Relaxed structures from a DFT study of the etch step (*N)2HfF2 + H2O(g) → (*N)HfF2(OH) + *NH (H2O breaking the Hf-N back bond; once the site has reacted with 1 HF; Hf in place of the reacting Si atom; the site also has a dative bond to *NH; the site also has a dative bond to *NH2) on β-Si3N4(0001) with 6.0 NH2 and 6.0 NH per nm²

They can include metastable forms, forms that only their symmetry keeps from distorting, and reference structures, such as a clean host or a free molecule. Many lattices were held, and may come from another functional. Learned potentials proposed many of the starting structures, and made any amorphous part.

A slab (2 F, 44 H, 1 Hf, 68 N and 44 Si atoms), relaxed in r2SCAN+rVV10 with the first 60 atoms held:
159
Lattice="13.1581 0 0 -6.5791 11.3953 0 0 0 25" pbc="T T F"
H 10.907 0.976 6
H 6.859 1.361 6
H 1.971 1.461 6
H 4.328 4.775 6
H 0.28 5.159 6
H 8.55 5.26 6
H -2.251 8.573 6
H 6.859 8.958 6
H 1.971 9.058 6
H 4.546 1.866 6.36
H -0.657 2.727 6.36
H 9.269 3.005 6.359
H -2.033 5.664 6.36
H 5.922 6.525 6.36
H 2.689 6.803 6.359
H 4.546 9.463 6.36
H -0.657 10.323 6.36
H -3.89 10.602 6.359
N 8.772 0 7.197
Si 10.487 0.212 7.197
Si 7.731 1.379 7.197
Si 1.52 2.207 7.197
N -0.203 2.392 7.197
N 4.609 2.426 7.197
N 8.752 2.779 7.197
N 2.193 3.798 7.197
Si 3.908 4.011 7.197
Si 1.152 5.177 7.197
Si 8.099 6.006 7.197
N -1.97 6.225 7.197
N 6.376 6.191 7.197
N 2.173 6.577 7.197
N -4.386 7.597 7.197
Si -2.672 7.809 7.197
Si 7.731 8.975 7.197
Si 1.52 9.804 7.197
N -0.203 9.989 7.197
N 4.609 10.023 7.197
N -4.406 10.375 7.197
N 4.386 0 8.649
N 10.985 1.02 8.649
N 1.97 1.372 8.649
N 6.783 1.406 8.649
Si 5.059 1.591 8.649
Si -1.152 2.42 8.649
Si 9.251 3.586 8.649
N -2.193 3.799 8.649
N 4.406 4.818 8.649
N 0.203 5.205 8.649
N 8.549 5.171 8.649
Si -1.52 5.389 8.649
Si 5.427 6.218 8.649
Si 2.672 7.384 8.649
N 4.386 7.597 8.649
N -2.173 8.617 8.649
N 1.97 8.969 8.649
N 6.782 9.003 8.649
Si 5.059 9.188 8.649
Si -1.152 10.017 8.649
Si -3.908 11.183 8.649
N 8.778 0.008 10.136
Si 10.499 0.203 10.11
Si 7.736 1.394 10.103
Si 1.513 2.193 10.127
N -0.223 2.408 10.108
N 4.617 2.416 10.091
N 8.752 2.802 10.099
N 2.193 3.791 10.144
Si 3.909 4.001 10.108
Si 1.159 5.179 10.11
Si 8.075 6.004 10.099
N -1.947 6.224 10.091
N 6.352 6.186 10.098
N 2.176 6.589 10.096
N 8.769 7.583 10.127
Si -2.67 7.8 10.097
Si 7.74 8.97 10.096
Si 1.515 9.807 10.1
N -0.207 9.983 10.086
N 4.622 10.015 10.095
N -4.357 10.327 10.065
N 1.943 1.287 11.496
Si 5.069 1.579 11.54
Si -1.204 2.44 11.53
N -2.175 8.61 11.547
Si -1.145 9.994 11.543
Si -3.876 11.169 11.489
N 10.997 1.003 11.584
N 6.793 1.432 11.559
Si 9.224 3.63 11.553
N 10.938 3.831 11.614
N 4.391 4.799 11.572
N 0.222 5.19 11.578
N 8.515 5.199 11.566
Si -1.498 5.406 11.553
Si 5.405 6.201 11.561
Si 2.671 7.403 11.553
N 4.391 7.602 11.635
N 1.956 8.977 11.554
N 6.814 9.059 11.563
Si 5.088 9.186 11.552
N -2.166 11.378 11.613
N 4.481 2.423 12.898
N 8.747 2.741 12.937
N -2.035 6.271 12.926
N 6.42 6.263 12.934
N 2.185 6.532 12.939
N -0.156 10 12.933
N 4.573 10.045 12.93
Si 10.455 0.193 13.038
Si 7.719 1.374 13.019
N -0.311 2.496 13.042
Si 3.864 4.021 13.048
Si 1.176 5.154 13.049
Si 8.113 6.075 13.011
Si -2.678 7.85 13.019
Si 7.73 9.051 13.04
Si 1.537 9.8 13.02
N -4.404 10.465 12.985
N 8.751 0.005 13.165
N -4.387 7.671 13.168
N 2.179 3.794 13.314
H -0.375 3.446 13.44
Hf 1.764 1.742 13.516
H -2.444 5.64 13.617
H 2.942 6.5 13.624
H 6.065 6.936 13.615
H -3.626 10.345 13.642
H -0.527 10.652 13.623
H 4.473 1.862 13.746
H -0.925 1.997 13.701
H 9.459 2.795 13.659
H 4.24 9.409 13.654
N 6.738 1.332 14.437
N 4.419 4.878 14.436
N 0.107 5.122 14.407
N 8.675 5.241 14.421
N -2.239 8.749 14.42
N 2.101 8.987 14.429
N 10.931 0.968 14.507
H 5.4 5.104 14.517
H -0.563 5.869 14.524
N 6.741 8.965 14.451
H 8.302 4.313 14.575
H 1.796 8.039 14.598
H -1.265 8.935 14.604
H 6.201 9.799 14.645
H 6.176 2.127 14.703
F 0.549 0.825 14.811
H 11.826 0.737 14.934
F 3.116 1.362 14.918
H 7.142 0.889 15.249
H 10.213 1.097 15.204
H 4.023 4.557 15.31
H 0.532 4.842 15.28
H 8.628 5.789 15.271
H -2.75 8.529 15.264
H 7.287 8.734 15.274
H 2.131 9.535 15.278

A slab (2 F, 46 H, 1 Hf, 68 N, 1 O and 44 Si atoms), relaxed in r2SCAN+rVV10 with the first 60 atoms held:
162
Lattice="13.1581 0 0 -6.5791 11.3953 0 0 0 25" pbc="T T F"
H 10.907 0.976 6
H 6.859 1.361 6
H 1.971 1.461 6
H 4.328 4.775 6
H 0.28 5.159 6
H 8.55 5.26 6
H -2.251 8.573 6
H 6.859 8.958 6
H 1.971 9.058 6
H 4.546 1.866 6.36
H -0.657 2.727 6.36
H 9.269 3.005 6.359
H -2.033 5.664 6.36
H 5.922 6.525 6.36
H 2.689 6.803 6.359
H 4.546 9.463 6.36
H -0.657 10.323 6.36
H -3.89 10.602 6.359
N 8.772 0 7.197
Si 10.487 0.212 7.197
Si 7.731 1.379 7.197
Si 1.52 2.207 7.197
N -0.203 2.392 7.197
N 4.609 2.426 7.197
N 8.752 2.779 7.197
N 2.193 3.798 7.197
Si 3.908 4.011 7.197
Si 1.152 5.177 7.197
Si 8.099 6.006 7.197
N -1.97 6.225 7.197
N 6.376 6.191 7.197
N 2.173 6.577 7.197
N -4.386 7.597 7.197
Si -2.672 7.809 7.197
Si 7.731 8.975 7.197
Si 1.52 9.804 7.197
N -0.203 9.989 7.197
N 4.609 10.023 7.197
N -4.406 10.375 7.197
N 4.386 0 8.649
N 10.985 1.02 8.649
N 1.97 1.372 8.649
N 6.783 1.406 8.649
Si 5.059 1.591 8.649
Si -1.152 2.42 8.649
Si 9.251 3.586 8.649
N -2.193 3.799 8.649
N 4.406 4.818 8.649
N 0.203 5.205 8.649
N 8.549 5.171 8.649
Si -1.52 5.389 8.649
Si 5.427 6.218 8.649
Si 2.672 7.384 8.649
N 4.386 7.597 8.649
N -2.173 8.617 8.649
N 1.97 8.969 8.649
N 6.782 9.003 8.649
Si 5.059 9.188 8.649
Si -1.152 10.017 8.649
Si -3.908 11.183 8.649
N 8.776 0.01 10.129
Si 10.496 0.208 10.107
Si 7.726 1.389 10.1
N -0.222 2.4 10.11
N 4.611 2.412 10.093
N 8.751 2.784 10.084
N 2.192 3.778 10.141
Si 3.904 3.998 10.101
Si 1.168 5.172 10.108
Si 8.081 6.005 10.095
N -1.953 6.221 10.086
N 6.362 6.203 10.087
N 2.184 6.59 10.098
N 8.775 7.586 10.129
Si -2.664 7.797 10.098
Si 7.747 8.974 10.088
Si 1.508 9.816 10.095
N -0.216 9.987 10.094
N 4.631 10.022 10.102
N -4.371 10.346 10.077
Si 1.516 2.167 10.164
Si -1.206 2.445 11.526
Si 9.233 3.607 11.525
N 4.409 4.822 11.539
N 8.515 5.162 11.538
Si -1.486 5.395 11.535
Si 5.418 6.214 11.546
Si 2.673 7.425 11.546
N 1.972 9.001 11.545
Si -3.918 11.176 11.534
N 10.992 1.009 11.585
N 1.905 1.296 11.584
N 6.774 1.422 11.552
Si 5.044 1.581 11.551
N 10.936 3.828 11.576
N 0.231 5.211 11.567
N -2.163 8.583 11.557
N 6.811 9.004 11.552
Si 5.093 9.191 11.555
Si -1.165 9.993 11.552
N -2.195 11.377 11.644
N 4.396 7.615 11.652
N 4.507 2.47 12.913
N 8.748 2.721 12.905
N -1.99 6.229 12.928
N 6.434 6.206 12.916
N -0.169 9.981 12.942
N -4.368 10.234 12.936
Si 10.419 0.22 13.031
Si 7.702 1.372 13.006
Si 3.908 4.082 13.024
Si 8.117 5.96 13.01
N 2.145 6.636 12.953
Si -2.649 7.789 13.019
Si 7.752 8.847 12.993
Si 1.524 9.792 13.018
N 4.635 10.098 12.954
N 8.73 -0.001 13.142
N -0.365 2.568 13.057
Si 1.167 5.244 13.052
N 2.228 3.931 13.225
N 8.812 7.525 13.167
H -0.435 3.537 13.404
H 6.299 11.31 13.542
H -2.355 5.589 13.63
H 2.9 6.592 13.638
H 6.075 6.834 13.634
H -3.586 10.181 13.596
H -0.541 10.623 13.641
H 4.453 1.877 13.738
Hf 1.725 2.002 13.655
H -0.978 2.102 13.741
H 9.409 2.847 13.664
H 4.28 9.46 13.67
H -5.396 10.998 13.857
O 0.418 0.219 14.154
N 6.749 1.346 14.439
N 4.426 4.923 14.436
N 8.644 5.125 14.432
N 0.165 5.16 14.435
N -2.237 8.68 14.432
N 6.768 8.734 14.416
N 2.123 9.032 14.445
N 10.861 1.008 14.515
H 8.213 4.235 14.64
H 5.405 5.086 14.616
H -1.268 8.89 14.616
F 3.052 0.924 14.651
H 6.168 2.13 14.698
H -0.505 5.869 14.679
H 1.815 8.095 14.665
H 6.169 9.497 14.691
H 11.686 0.748 15.043
H 10.099 1.216 15.143
H 0.452 4.548 15.19
H 7.296 8.418 15.22
H 7.143 0.895 15.251
H 3.908 4.694 15.274
H 8.676 5.707 15.259
H -2.741 8.448 15.277
H 2.141 9.624 15.265
F 0.974 2.602 15.402

A slab (2 F, 46 H, 1 Hf, 68 N, 1 O and 44 Si atoms), relaxed in r2SCAN+rVV10 with the first 60 atoms held:
162
Lattice="13.1581 0 0 -6.5791 11.3953 0 0 0 25" pbc="T T F"
H 10.907 0.976 6
H 6.859 1.361 6
H 1.971 1.461 6
H 4.328 4.775 6
H 0.28 5.159 6
H 8.55 5.26 6
H -2.251 8.573 6
H 6.859 8.958 6
H 1.971 9.058 6
H 4.546 1.866 6.36
H -0.657 2.727 6.36
H 9.269 3.005 6.359
H -2.033 5.664 6.36
H 5.922 6.525 6.36
H 2.689 6.803 6.359
H 4.546 9.463 6.36
H -0.657 10.323 6.36
H -3.89 10.602 6.359
N 8.772 0 7.197
Si 10.487 0.212 7.197
Si 7.731 1.379 7.197
Si 1.52 2.207 7.197
N -0.203 2.392 7.197
N 4.609 2.426 7.197
N 8.752 2.779 7.197
N 2.193 3.798 7.197
Si 3.908 4.011 7.197
Si 1.152 5.177 7.197
Si 8.099 6.006 7.197
N -1.97 6.225 7.197
N 6.376 6.191 7.197
N 2.173 6.577 7.197
N -4.386 7.597 7.197
Si -2.672 7.809 7.197
Si 7.731 8.975 7.197
Si 1.52 9.804 7.197
N -0.203 9.989 7.197
N 4.609 10.023 7.197
N -4.406 10.375 7.197
N 4.386 0 8.649
N 10.985 1.02 8.649
N 1.97 1.372 8.649
N 6.783 1.406 8.649
Si 5.059 1.591 8.649
Si -1.152 2.42 8.649
Si 9.251 3.586 8.649
N -2.193 3.799 8.649
N 4.406 4.818 8.649
N 0.203 5.205 8.649
N 8.549 5.171 8.649
Si -1.52 5.389 8.649
Si 5.427 6.218 8.649
Si 2.672 7.384 8.649
N 4.386 7.597 8.649
N -2.173 8.617 8.649
N 1.97 8.969 8.649
N 6.782 9.003 8.649
Si 5.059 9.188 8.649
Si -1.152 10.017 8.649
Si -3.908 11.183 8.649
N 8.781 0.008 10.13
Si 10.502 0.204 10.114
Si 7.739 1.391 10.1
Si 1.501 2.215 10.113
N -0.227 2.395 10.124
N 4.592 2.406 10.091
N 8.756 2.793 10.091
N 2.194 3.784 10.141
Si 3.912 4.005 10.103
Si 1.156 5.185 10.112
Si 8.077 6.003 10.1
N -1.952 6.225 10.085
N 6.357 6.193 10.091
N 2.179 6.587 10.092
N 8.771 7.584 10.129
Si -2.668 7.799 10.098
Si 7.737 8.965 10.096
Si 1.512 9.811 10.099
N -0.212 9.994 10.089
N 4.627 10.017 10.094
N -4.369 10.34 10.072
N 6.794 1.434 11.55
Si 5.079 1.6 11.548
Si 9.225 3.62 11.543
N 4.399 4.808 11.547
Si -1.496 5.409 11.546
N -2.178 8.608 11.549
N 1.949 8.982 11.547
Si -1.154 9.997 11.547
Si -3.853 11.106 11.533
N 4.404 0.006 11.619
N 11.012 0.996 11.591
N 1.802 1.224 11.569
Si -1.216 2.452 11.561
N 10.934 3.837 11.595
N 0.219 5.203 11.565
N 8.508 5.178 11.554
Si 5.409 6.203 11.552
Si 2.667 7.411 11.55
N 4.388 7.598 11.629
N 6.802 9.031 11.554
Si 5.079 9.18 11.554
H 0.875 0.784 11.682
N 4.516 2.461 12.898
N 8.757 2.726 12.922
N 6.417 6.223 12.926
N -2.023 6.264 12.917
N 2.16 6.582 12.942
N -0.171 10.002 12.936
N 4.546 10.029 12.93
N -4.369 10.287 12.926
Si 10.446 0.19 13.047
Si 7.718 1.371 13.015
Si 3.859 4.047 13.021
Si 1.173 5.19 13.044
Si 8.106 6.008 13.021
Si -2.684 7.831 13.023
Si 7.727 8.948 13.024
Si 1.522 9.797 13.018
N -0.359 2.533 13.095
N 2.16 11.393 13.147
N 2.187 3.846 13.206
N 8.772 7.589 13.181
H -0.426 3.504 13.444
H -2.383 5.63 13.629
H 2.919 6.534 13.624
H 6.054 6.867 13.628
H 4.148 9.389 13.618
H -0.544 10.642 13.636
H 4.432 1.851 13.708
H -1.014 2.061 13.743
H 9.46 2.786 13.653
H -3.669 10.33 13.667
Hf 1.685 1.927 13.958
N 6.739 1.337 14.43
N 4.376 4.904 14.426
N 0.132 5.141 14.408
N 8.652 5.171 14.43
N -2.238 8.705 14.435
N 6.724 8.872 14.421
N 2.089 9 14.434
N 10.886 0.978 14.512
O 0.384 0.485 14.566
H 8.274 4.252 14.613
H 5.357 5.072 14.595
H -0.502 5.897 14.614
H 1.783 8.055 14.618
H -1.263 8.888 14.615
H 6.054 9.61 14.582
F 3.205 0.916 14.714
H 6.15 2.119 14.676
H 11.799 0.716 14.903
H -5.723 11.112 14.902
H 10.166 1.049 15.215
H 0.493 4.662 15.226
H 7.14 0.908 15.251
H 3.871 4.665 15.269
H 8.663 5.732 15.272
H -2.744 8.48 15.28
H 7.163 8.556 15.274
H 2.11 9.563 15.274
F 1.355 2.852 15.644

A slab (2 F, 46 H, 1 Hf, 68 N, 1 O and 44 Si atoms), relaxed in r2SCAN+rVV10 with the first 60 atoms held:
162
Lattice="13.1581 0 0 -6.5791 11.3953 0 0 0 25" pbc="T T F"
H 10.907 0.976 6
H 6.859 1.361 6
H 1.971 1.461 6
H 4.328 4.775 6
H 0.28 5.159 6
H 8.55 5.26 6
H -2.251 8.573 6
H 6.859 8.958 6
H 1.971 9.058 6
H 4.546 1.866 6.36
H -0.657 2.727 6.36
H 9.269 3.005 6.359
H -2.033 5.664 6.36
H 5.922 6.525 6.36
H 2.689 6.803 6.359
H 4.546 9.463 6.36
H -0.657 10.323 6.36
H -3.89 10.602 6.359
N 8.772 0 7.197
Si 10.487 0.212 7.197
Si 7.731 1.379 7.197
Si 1.52 2.207 7.197
N -0.203 2.392 7.197
N 4.609 2.426 7.197
N 8.752 2.779 7.197
N 2.193 3.798 7.197
Si 3.908 4.011 7.197
Si 1.152 5.177 7.197
Si 8.099 6.006 7.197
N -1.97 6.225 7.197
N 6.376 6.191 7.197
N 2.173 6.577 7.197
N -4.386 7.597 7.197
Si -2.672 7.809 7.197
Si 7.731 8.975 7.197
Si 1.52 9.804 7.197
N -0.203 9.989 7.197
N 4.609 10.023 7.197
N -4.406 10.375 7.197
N 4.386 0 8.649
N 10.985 1.02 8.649
N 1.97 1.372 8.649
N 6.783 1.406 8.649
Si 5.059 1.591 8.649
Si -1.152 2.42 8.649
Si 9.251 3.586 8.649
N -2.193 3.799 8.649
N 4.406 4.818 8.649
N 0.203 5.205 8.649
N 8.549 5.171 8.649
Si -1.52 5.389 8.649
Si 5.427 6.218 8.649
Si 2.672 7.384 8.649
N 4.386 7.597 8.649
N -2.173 8.617 8.649
N 1.97 8.969 8.649
N 6.782 9.003 8.649
Si 5.059 9.188 8.649
Si -1.152 10.017 8.649
Si -3.908 11.183 8.649
N 8.782 0.007 10.13
Si 10.503 0.203 10.113
Si 7.74 1.39 10.098
Si 1.501 2.214 10.114
N -0.227 2.395 10.124
N 4.593 2.407 10.091
N 8.755 2.792 10.089
N 2.195 3.784 10.142
Si 3.912 4.005 10.104
Si 1.156 5.184 10.112
Si 8.077 6.003 10.1
N -1.952 6.226 10.085
N 6.357 6.193 10.091
N 2.179 6.586 10.092
N 8.771 7.585 10.129
Si -2.669 7.8 10.098
Si 7.737 8.966 10.097
Si 1.512 9.811 10.098
N -0.213 9.993 10.089
N 4.628 10.017 10.095
N -4.369 10.341 10.073
N 6.795 1.431 11.548
Si 5.081 1.601 11.548
Si 9.224 3.619 11.541
N 4.399 4.809 11.547
Si -1.496 5.409 11.545
Si 2.668 7.41 11.55
N -2.177 8.608 11.549
N 1.949 8.981 11.546
Si -1.155 9.998 11.547
Si -3.854 11.107 11.535
N 4.404 0.008 11.62
N 11.012 0.996 11.59
N 1.801 1.223 11.57
Si -1.217 2.453 11.559
N 10.932 3.837 11.591
N 0.219 5.202 11.564
N 8.508 5.178 11.554
Si 5.409 6.203 11.553
N 4.388 7.599 11.631
N 6.803 9.032 11.556
Si 5.079 9.181 11.556
H 0.875 0.783 11.68
N 4.527 2.465 12.899
N 8.755 2.726 12.919
N 6.418 6.22 12.927
N -2.022 6.264 12.916
N 2.162 6.58 12.941
N -0.171 10.003 12.936
N 4.545 10.03 12.934
N -4.366 10.286 12.926
Si 10.445 0.192 13.047
Si 7.717 1.37 13.014
Si 3.86 4.046 13.021
Si 1.174 5.187 13.044
Si 8.107 6.006 13.022
Si -2.683 7.831 13.023
Si 7.729 8.946 13.025
Si 1.522 9.797 13.016
N -0.365 2.539 13.094
N 2.16 11.392 13.143
N 2.187 3.842 13.21
N 8.774 7.587 13.183
H -0.434 3.51 13.441
H -2.378 5.629 13.629
H 2.921 6.531 13.623
H 6.055 6.862 13.631
H 4.128 9.389 13.612
H -0.539 10.649 13.633
H 4.418 1.849 13.702
H -1.021 2.066 13.74
H 9.454 2.794 13.653
H -3.664 10.325 13.666
Hf 1.671 1.924 13.962
N 6.741 1.33 14.429
N 4.373 4.907 14.426
N 0.131 5.145 14.407
N 8.654 5.164 14.429
N -2.236 8.705 14.434
N 6.729 8.874 14.422
N 2.092 8.999 14.432
O 0.37 0.477 14.547
N 10.878 0.989 14.509
H 8.263 4.25 14.613
H 5.355 5.067 14.598
H -0.497 5.906 14.61
H 1.789 8.053 14.614
H -1.26 8.896 14.607
H 6.027 9.585 14.57
F 3.204 0.931 14.713
H 6.136 2.1 14.672
H -5.764 11.075 14.85
H 11.785 0.727 14.915
H 10.151 1.097 15.201
H 0.487 4.664 15.226
H 7.143 0.903 15.251
H 3.868 4.663 15.269
H 8.667 5.726 15.271
H -2.729 8.465 15.282
H 7.156 8.56 15.281
H 2.11 9.561 15.272
F 1.319 2.842 15.645

A slab (2 F, 46 H, 1 Hf, 68 N, 1 O and 44 Si atoms), relaxed in r2SCAN+rVV10 with the first 60 atoms held:
162
Lattice="13.1581 0 0 -6.5791 11.3953 0 0 0 25" pbc="T T F"
H 10.907 0.976 6
H 6.859 1.361 6
H 1.971 1.461 6
H 4.328 4.775 6
H 0.28 5.159 6
H 8.55 5.26 6
H -2.251 8.573 6
H 6.859 8.958 6
H 1.971 9.058 6
H 4.546 1.866 6.36
H -0.657 2.727 6.36
H 9.269 3.005 6.359
H -2.033 5.664 6.36
H 5.922 6.525 6.36
H 2.689 6.803 6.359
H 4.546 9.463 6.36
H -0.657 10.323 6.36
H -3.89 10.602 6.359
N 8.772 0 7.197
Si 10.487 0.212 7.197
Si 7.731 1.379 7.197
Si 1.52 2.207 7.197
N -0.203 2.392 7.197
N 4.609 2.426 7.197
N 8.752 2.779 7.197
N 2.193 3.798 7.197
Si 3.908 4.011 7.197
Si 1.152 5.177 7.197
Si 8.099 6.006 7.197
N -1.97 6.225 7.197
N 6.376 6.191 7.197
N 2.173 6.577 7.197
N -4.386 7.597 7.197
Si -2.672 7.809 7.197
Si 7.731 8.975 7.197
Si 1.52 9.804 7.197
N -0.203 9.989 7.197
N 4.609 10.023 7.197
N -4.406 10.375 7.197
N 4.386 0 8.649
N 10.985 1.02 8.649
N 1.97 1.372 8.649
N 6.783 1.406 8.649
Si 5.059 1.591 8.649
Si -1.152 2.42 8.649
Si 9.251 3.586 8.649
N -2.193 3.799 8.649
N 4.406 4.818 8.649
N 0.203 5.205 8.649
N 8.549 5.171 8.649
Si -1.52 5.389 8.649
Si 5.427 6.218 8.649
Si 2.672 7.384 8.649
N 4.386 7.597 8.649
N -2.173 8.617 8.649
N 1.97 8.969 8.649
N 6.782 9.003 8.649
Si 5.059 9.188 8.649
Si -1.152 10.017 8.649
Si -3.908 11.183 8.649
N 8.777 0.008 10.136
Si 10.499 0.203 10.109
Si 7.735 1.394 10.103
Si 1.513 2.193 10.129
N -0.223 2.405 10.111
N 4.615 2.414 10.092
N 8.752 2.8 10.099
N 2.193 3.79 10.138
Si 3.909 4 10.105
Si 1.16 5.179 10.109
Si 8.075 6.004 10.099
N -1.95 6.223 10.09
N 6.353 6.187 10.097
N 2.177 6.589 10.096
N 8.769 7.584 10.127
Si -2.671 7.799 10.096
Si 7.739 8.972 10.097
Si 1.515 9.807 10.1
N -0.207 9.984 10.086
N 4.622 10.015 10.096
N -4.362 10.332 10.066
N 1.935 1.29 11.51
Si 5.065 1.578 11.541
Si -1.203 2.439 11.535
N -2.174 8.607 11.547
Si -1.149 9.992 11.541
Si -3.881 11.168 11.494
N 10.995 1.003 11.584
N 6.79 1.433 11.559
Si 9.227 3.628 11.551
N 10.94 3.829 11.615
N 4.397 4.796 11.567
N 0.222 5.192 11.572
N 8.515 5.195 11.563
Si -1.495 5.405 11.552
Si 5.406 6.2 11.561
Si 2.67 7.403 11.554
N 4.391 7.601 11.637
N 1.956 8.978 11.554
N 6.813 9.055 11.563
Si 5.088 9.185 11.555
N -2.17 11.377 11.611
N 4.47 2.416 12.902
N 8.746 2.738 12.934
N -2.029 6.27 12.923
N 6.421 6.255 12.935
N 2.175 6.541 12.94
N -0.161 9.998 12.933
N 4.569 10.046 12.932
Si 10.446 0.192 13.032
Si 7.716 1.374 13.018
Si 3.858 4.021 13.036
Si 1.17 5.159 13.049
Si 8.115 6.065 13.011
Si -2.676 7.844 13.017
Si 7.734 9.038 13.037
Si 1.531 9.796 13.02
N -4.389 10.437 12.975
N -0.323 2.5 13.063
N 8.743 0.002 13.164
N -4.385 7.658 13.168
N 2.177 3.797 13.268
H -0.382 3.46 13.443
Hf 1.739 1.762 13.521
H -2.413 5.637 13.625
H 2.927 6.512 13.628
H 6.069 6.933 13.612
H -3.612 10.326 13.634
H -0.537 10.641 13.628
H -0.959 2.012 13.716
H 9.444 2.814 13.667
H 4.239 9.41 13.656
H 4.503 1.865 13.754
N 6.737 1.344 14.44
N 4.404 4.875 14.428
N 0.117 5.111 14.405
N 8.673 5.229 14.423
N -2.238 8.739 14.423
N 6.741 8.942 14.445
N 2.093 8.987 14.433
N 10.931 0.973 14.502
H 5.379 5.117 14.531
H 8.282 4.311 14.587
H -0.54 5.853 14.585
H 1.783 8.041 14.605
H -1.26 8.909 14.608
F 0.508 0.606 14.683
H 6.203 2.157 14.71
H 6.232 9.793 14.653
H 11.804 0.658 14.917
F 3.086 1.336 14.952
H 7.143 0.897 15.25
H 10.217 1.107 15.203
H 0.459 4.641 15.234
H 3.96 4.629 15.301
H 8.638 5.785 15.268
H -2.745 8.505 15.265
H 7.285 8.682 15.26
H 2.119 9.539 15.279
H 0.588 1.917 15.999
O 1.082 2.753 16.029
H 1.988 2.446 16.185

A slab (2 F, 46 H, 1 Hf, 68 N, 1 O and 44 Si atoms), relaxed in r2SCAN+rVV10 with the first 60 atoms held:
162
Lattice="13.1581 0 0 -6.5791 11.3953 0 0 0 25" pbc="T T F"
H 10.907 0.976 6
H 6.859 1.361 6
H 1.971 1.461 6
H 4.328 4.775 6
H 0.28 5.159 6
H 8.55 5.26 6
H -2.251 8.573 6
H 6.859 8.958 6
H 1.971 9.058 6
H 4.546 1.866 6.36
H -0.657 2.727 6.36
H 9.269 3.005 6.359
H -2.033 5.664 6.36
H 5.922 6.525 6.36
H 2.689 6.803 6.359
H 4.546 9.463 6.36
H -0.657 10.323 6.36
H -3.89 10.602 6.359
N 8.772 0 7.197
Si 10.487 0.212 7.197
Si 7.731 1.379 7.197
Si 1.52 2.207 7.197
N -0.203 2.392 7.197
N 4.609 2.426 7.197
N 8.752 2.779 7.197
N 2.193 3.798 7.197
Si 3.908 4.011 7.197
Si 1.152 5.177 7.197
Si 8.099 6.006 7.197
N -1.97 6.225 7.197
N 6.376 6.191 7.197
N 2.173 6.577 7.197
N -4.386 7.597 7.197
Si -2.672 7.809 7.197
Si 7.731 8.975 7.197
Si 1.52 9.804 7.197
N -0.203 9.989 7.197
N 4.609 10.023 7.197
N -4.406 10.375 7.197
N 4.386 0 8.649
N 10.985 1.02 8.649
N 1.97 1.372 8.649
N 6.783 1.406 8.649
Si 5.059 1.591 8.649
Si -1.152 2.42 8.649
Si 9.251 3.586 8.649
N -2.193 3.799 8.649
N 4.406 4.818 8.649
N 0.203 5.205 8.649
N 8.549 5.171 8.649
Si -1.52 5.389 8.649
Si 5.427 6.218 8.649
Si 2.672 7.384 8.649
N 4.386 7.597 8.649
N -2.173 8.617 8.649
N 1.97 8.969 8.649
N 6.782 9.003 8.649
Si 5.059 9.188 8.649
Si -1.152 10.017 8.649
Si -3.908 11.183 8.649
N 8.776 0.011 10.138
Si 10.499 0.205 10.111
Si 7.734 1.398 10.106
Si 1.512 2.193 10.124
N -0.223 2.41 10.107
N 4.614 2.414 10.091
N 8.751 2.804 10.1
Si 3.91 4.001 10.11
Si 1.159 5.18 10.114
Si 8.075 6.003 10.099
N -1.946 6.223 10.091
N 6.352 6.185 10.098
N 2.177 6.59 10.097
N 8.768 7.582 10.127
Si -2.67 7.799 10.096
Si 7.739 8.969 10.096
Si 1.518 9.809 10.1
N -0.204 9.982 10.084
N 4.621 10.016 10.095
N -4.355 10.323 10.061
N 2.193 3.791 10.151
N 1.939 1.279 11.486
Si 5.061 1.573 11.538
Si -1.199 2.44 11.532
N -2.173 8.608 11.546
Si -1.142 9.989 11.539
Si -3.873 11.164 11.482
N 10.999 1.005 11.585
N 6.787 1.442 11.563
Si 9.227 3.632 11.554
N 10.942 3.83 11.618
N 4.397 4.793 11.578
N 0.225 5.193 11.583
N 8.517 5.2 11.566
Si -1.497 5.406 11.555
Si 5.405 6.202 11.562
Si 2.672 7.406 11.554
N 4.392 7.604 11.634
N 1.957 8.98 11.555
N 6.815 9.067 11.564
Si 5.088 9.189 11.554
N -2.164 11.37 11.602
N 4.419 2.392 12.892
N 8.746 2.744 12.938
N -2.042 6.271 12.923
N 6.428 6.277 12.928
N 2.187 6.536 12.94
N -0.155 10.001 12.93
N 4.57 10.049 12.931
Si 10.454 0.198 13.04
Si 7.717 1.379 13.022
N -0.293 2.498 13.04
Si 8.118 6.081 13.009
Si -2.676 7.851 13.018
Si 7.732 9.058 13.042
Si 1.538 9.801 13.024
N -4.392 10.469 12.984
Si 3.874 4.022 13.06
Si 1.167 5.168 13.065
N 8.748 0.009 13.166
N -4.385 7.679 13.167
H -0.362 3.448 13.44
N 2.185 3.812 13.354
Hf 1.776 1.729 13.503
H -2.446 5.64 13.615
H 2.935 6.521 13.633
H 6.072 6.95 13.608
H -3.607 10.333 13.631
H -0.539 10.634 13.628
H -0.902 1.994 13.7
H 9.455 2.804 13.663
H 4.243 9.413 13.657
H 4.529 1.871 13.757
N 6.73 1.356 14.437
N 4.483 4.844 14.432
N 0.092 5.137 14.408
N 8.677 5.247 14.42
N -2.234 8.75 14.419
N 2.098 8.993 14.434
N 10.936 0.975 14.505
H 5.452 5.122 14.47
H -0.593 5.872 14.502
N 6.743 8.975 14.45
H 8.302 4.321 14.577
H 1.787 8.052 14.625
H -1.257 8.913 14.611
H 6.21 9.812 14.649
H 6.224 2.185 14.722
F 0.557 0.778 14.765
H 11.826 0.735 14.936
F 3.079 1.412 14.981
H 7.113 0.885 15.244
H 10.222 1.133 15.2
H 2.229 3.847 15.338
H 4.084 4.631 15.339
H 0.466 4.835 15.301
H 8.639 5.794 15.27
H -2.747 8.526 15.261
H 7.283 8.731 15.273
H 2.164 9.55 15.275
O 2.175 3.814 16.314
H 2.411 2.894 16.495
